Relaxed structures: P4/nbm BaAl2Te4(100) on C2/c Y2SiO5(20-1)

2 cells of BaAl2Te4(100) on 2 of Y2SiO5(20-1), with [001] along [010]; the film is strained by +4.6% and −0.2% in the plane and −1.6% along its normal. The learned potential PET-MAD placed the film on the substrate, for up to three pairs of terminations. DFT then relaxed up to 6 Å on each side of the interface, with the rest of the substrate held and the rest of the film rigid, and the same atoms of each slab alone.

The interface (20 Al, 10 Ba, 120 O, 24 Si, 40 Te and 48 Y atoms), relaxed in r2SCAN+rVV10:
262
Lattice="6.704 0 0 0 17.875 0 0 0 56" pbc="T T F"
O 3.131 0.918 7.047
O 6.483 9.856 7.047
O 0.349 5.807 7.599
O 3.701 14.744 7.599
Y 4.958 5.235 7.985
O 4.934 7.508 8.003
Y 1.606 14.173 7.985
O 1.582 16.445 8.003
O 3.585 3.387 8.081
O 0.233 12.325 8.081
Si 2.755 1.951 8.199
Y 0.362 7.988 8.175
Si 6.107 10.889 8.199
Y 3.714 16.925 8.175
O 2.525 8.719 8.422
O 5.877 17.656 8.422
O 1.224 2.347 8.671
O 4.576 11.284 8.671
O 3.182 6.132 9.017
Si 3.66 7.705 8.995
O 6.534 15.07 9.017
Si 0.308 16.643 8.995
Y 5.622 1.935 9.066
Y 2.27 10.873 9.066
Y 1.448 4.76 9.154
Y 4.8 13.697 9.154
O 3.427 1.187 9.53
O 5.942 4.146 9.535
O 0.075 10.125 9.53
O 2.59 13.084 9.535
O 0.807 6.858 10.151
O 4.159 15.795 10.151
O 4.192 8.215 10.438
O 0.84 17.152 10.438
O 6.092 1.834 11.1
O 2.74 10.772 11.1
Y 1.714 1.258 11.244
Y 5.066 10.195 11.244
O 1.453 3.858 11.424
O 4.805 12.796 11.424
Si 0.591 7.222 11.704
Si 3.943 16.159 11.704
Y 5.89 4.036 11.77
Y 2.538 12.974 11.77
O 3.839 4.965 11.871
O 0.487 13.903 11.871
O 6.633 8.68 11.98
O 3.281 17.618 11.98
O 3.361 2.421 12.327
O 0.009 11.358 12.327
O 6.266 6.15 12.358
Y 4.201 7.116 12.446
O 2.914 15.087 12.358
Y 0.849 16.053 12.446
Si 2.741 3.924 12.461
Si 6.093 12.862 12.461
O 1.938 7.293 12.656
O 5.29 16.231 12.656
Y 5.062 0.92 12.848
Y 1.71 9.857 12.848
O 0.649 0.375 13.056
O 4.001 9.313 13.056
O 5.722 2.968 13.721
O 2.37 11.906 13.721
O 2.37 4.363 13.969
O 5.722 13.301 13.969
O 4.001 6.956 14.633
O 0.649 15.894 14.633
Y 1.71 6.412 14.841
Y 5.062 15.349 14.841
O 5.29 0.038 15.033
O 1.938 8.976 15.033
Y 0.849 0.216 15.243
Si 6.093 3.407 15.229
Y 4.201 9.153 15.243
Si 2.741 12.345 15.229
O 2.914 1.182 15.332
O 6.266 10.119 15.332
O 0.009 4.911 15.362
O 3.361 13.848 15.362
O 0.438 2.356 15.897
O 6.695 7.564 15.867
O 3.79 11.293 15.897
O 3.344 16.502 15.867
Si 3.963 0.131 16
Y 2.503 3.322 15.985
Si 0.611 9.068 16
Y 5.855 12.259 15.985
O 4.766 3.5 16.195
O 1.414 12.437 16.195
Y 4.994 6.064 16.387
Y 1.642 15.001 16.387
O 2.703 5.519 16.596
O 6.055 14.457 16.596
O 4.334 8.112 17.26
O 0.982 17.049 17.26
O 4.334 0.57 17.508
O 0.982 9.507 17.508
O 2.703 3.162 18.173
O 6.055 12.1 18.173
Y 4.994 2.618 18.381
Y 1.642 11.555 18.381
O 4.766 5.182 18.573
O 1.414 14.119 18.573
Y 2.503 5.36 18.783
Si 3.963 8.551 18.768
Y 5.855 14.297 18.783
Si 0.611 17.488 18.768
O 6.695 1.117 18.901
O 0.438 6.325 18.871
O 3.344 10.054 18.901
O 3.79 15.263 18.871
O 0.009 3.771 19.406
O 2.914 7.5 19.436
O 3.361 12.708 19.406
O 6.266 16.437 19.436
Si 6.093 5.274 19.539
Y 0.849 8.466 19.524
Si 2.741 14.212 19.539
Y 4.201 17.403 19.524
O 5.29 8.643 19.735
O 1.938 17.581 19.735
Y 1.71 2.27 19.927
Y 5.062 11.207 19.927
O 4.001 1.725 20.135
O 0.649 10.663 20.135
O 2.37 4.318 20.8
O 5.722 13.255 20.8
O 5.722 5.713 21.047
O 2.37 14.651 21.047
O 0.649 8.306 21.712
O 4.001 17.244 21.712
Y 5.062 7.761 21.92
Y 1.71 16.699 21.92
O 1.938 1.388 22.112
O 5.29 10.326 22.112
Y 4.217 1.523 22.318
O 6.288 2.542 22.316
Si 2.762 4.748 22.312
Y 0.87 10.487 22.3
O 2.942 11.504 22.296
Si 6.115 13.686 22.315
O 3.376 6.255 22.432
O 0.009 15.2 22.442
O 6.614 0.005 22.808
O 3.251 8.961 22.776
O 3.836 3.692 22.918
O 0.508 12.646 22.907
Si 0.582 1.472 23.035
Y 5.891 4.629 22.969
Si 3.928 10.426 23.005
Y 2.554 13.582 23.011
O 1.454 4.85 23.321
O 4.822 13.759 23.347
Y 1.688 7.427 23.492
O 6.079 6.855 23.639
Y 5.055 16.355 23.554
O 2.727 15.784 23.68
O 0.801 9.389 24.281
O 4.185 0.456 24.358
O 0.792 1.854 24.584
O 4.158 10.807 24.553
O 5.93 4.567 25.173
O 3.402 7.644 25.322
O 2.626 13.46 25.251
O 0.137 16.578 25.434
Y 1.479 3.956 25.533
Y 4.849 12.867 25.59
Y 5.596 6.715 25.651
Si 0.344 9.9 25.745
Y 2.294 15.635 25.733
Si 3.687 0.942 25.825
O 3.148 2.494 25.818
O 6.578 11.472 25.757
O 1.172 6.409 26.027
O 4.629 15.304 25.967
O 5.916 8.876 26.34
O 2.567 17.791 26.421
O 3.512 5.329 26.451
Si 2.692 6.753 26.529
Y 3.794 9.679 26.473
Y 0.439 0.796 26.612
Si 6.099 15.674 26.614
O 1.671 10.037 26.667
O 0.266 14.269 26.661
O 4.987 1.149 26.786
Y 4.948 3.452 26.759
Y 1.659 12.346 26.869
O 0.344 2.978 27.028
O 3.774 11.73 27.086
O 2.956 7.63 27.87
O 6.225 16.567 27.95
Te 0.236 10.931 29.398
Te 3.506 14.05 29.401
Te 4.358 4.677 29.563
Te 0.971 1.492 29.762
Ba 2.407 7.782 30.357
Ba 5.644 16.68 30.427
Al 5.276 12.471 30.693
Al 1.934 12.418 30.76
Al 5.969 3.127 30.947
Al 2.598 3.184 30.858
Te 3.67 10.846 31.971
Te 0.913 4.815 32.065
Te 0.275 13.82 32.199
Te 4.217 1.756 32.323
Te 0.601 0.263 33.544
Te 3.965 6.348 33.484
Te 0.585 9.188 33.481
Te 3.916 15.263 33.518
Ba 2.264 3.294 34.944
Al 2.265 7.763 34.943
Al 5.619 7.762 34.946
Ba 2.264 12.232 34.944
Al 2.265 16.7 34.943
Al 5.619 16.7 34.946
Te 3.946 0.289 36.362
Te 0.585 6.294 36.357
Te 3.946 9.226 36.362
Te 0.585 15.231 36.357
Te 0.582 1.823 37.733
Te 3.945 4.761 37.733
Te 0.582 10.761 37.733
Te 3.945 13.699 37.733
Al 2.262 3.294 39.148
Al 5.616 3.294 39.145
Al 2.262 12.232 39.148
Al 5.616 12.231 39.145
Ba 2.264 7.759 39.15
Ba 2.264 16.696 39.15
Te 3.945 1.829 40.56
Te 0.579 4.76 40.564
Te 3.945 10.766 40.56
Te 0.579 13.697 40.564
Te 0.584 0.294 41.94
Te 3.948 6.295 41.942
Te 0.584 9.231 41.94
Te 3.948 15.232 41.942
Ba 2.264 3.294 43.355
Al 2.265 7.763 43.353
Al 5.619 7.762 43.356
Ba 2.264 12.232 43.355
Al 2.265 16.7 43.353
Al 5.619 16.7 43.356
Te 3.949 0.303 44.751
Te 0.584 6.283 44.752
Te 3.949 9.241 44.751
Te 0.584 15.22 44.752
Te 0.597 1.817 46.205
Te 3.931 4.773 46.206
Te 0.597 10.754 46.205
Te 3.931 13.71 46.206
Ba 2.265 7.768 47.405
Ba 2.265 16.706 47.405
Al 5.612 3.294 47.625
Al 5.612 12.231 47.625
Al 2.266 3.294 47.663
Al 2.266 12.231 47.663
Te 3.934 1.762 48.973
Te 0.593 4.827 48.969
Te 3.934 10.699 48.973
Te 0.593 13.764 48.969

The strained slab of P4/nbm BaAl2Te4(100) alone (20 Al, 10 Ba and 40 Te atoms), relaxed in r2SCAN+rVV10:
70
Lattice="6.704 0 0 0 17.875 0 0 0 33.6" pbc="T T F"
Te 0.336 1.806 6.945
Te 4.175 13.705 6.946
Te 3.737 4.793 6.96
Te 0.773 10.718 6.962
Al 2.099 3.22 8.281
Al 5.451 3.361 8.348
Al 5.763 12.149 8.348
Al 2.412 12.29 8.281
Ba 2.256 7.755 8.535
Ba 5.608 16.693 8.523
Te 3.82 1.801 9.736
Te 0.689 13.709 9.736
Te 0.513 4.748 9.77
Te 3.998 10.762 9.771
Te 0.569 0.294 11.218
Te 3.937 6.273 11.219
Te 0.573 9.236 11.219
Te 3.941 15.216 11.217
Ba 2.253 3.285 12.613
Al 2.254 7.753 12.611
Al 5.608 7.753 12.614
Ba 2.253 12.222 12.613
Al 2.254 16.691 12.611
Al 5.608 16.691 12.614
Te 3.936 0.279 14.03
Te 0.575 6.284 14.026
Te 3.936 9.217 14.03
Te 0.575 15.222 14.026
Te 0.571 1.814 15.401
Te 3.934 4.752 15.401
Te 0.571 10.752 15.401
Te 3.934 13.689 15.401
Al 2.251 3.285 16.816
Al 5.605 3.284 16.813
Ba 2.253 7.749 16.819
Al 2.251 12.222 16.816
Al 5.605 12.222 16.813
Ba 2.253 16.687 16.819
Te 3.935 1.82 18.229
Te 0.568 4.75 18.233
Te 3.935 10.757 18.229
Te 0.568 13.688 18.233
Te 0.573 0.284 19.609
Te 3.937 6.285 19.61
Te 0.573 9.222 19.609
Te 3.937 15.223 19.61
Ba 2.253 3.285 21.023
Al 2.254 7.753 21.022
Al 5.608 7.753 21.024
Ba 2.253 12.222 21.023
Al 2.254 16.691 21.022
Al 5.608 16.691 21.024
Te 3.939 0.294 22.419
Te 0.573 6.274 22.421
Te 3.939 9.231 22.419
Te 0.573 15.211 22.421
Te 0.586 1.807 23.874
Te 3.92 4.763 23.874
Te 0.586 10.745 23.874
Te 3.92 13.701 23.874
Ba 2.254 7.759 25.073
Ba 2.254 16.697 25.073
Al 2.255 3.284 25.332
Al 5.602 3.284 25.293
Al 2.255 12.222 25.332
Al 5.602 12.222 25.293
Te 3.924 1.752 26.641
Te 0.582 4.818 26.638
Te 3.924 10.69 26.641
Te 0.582 13.755 26.638
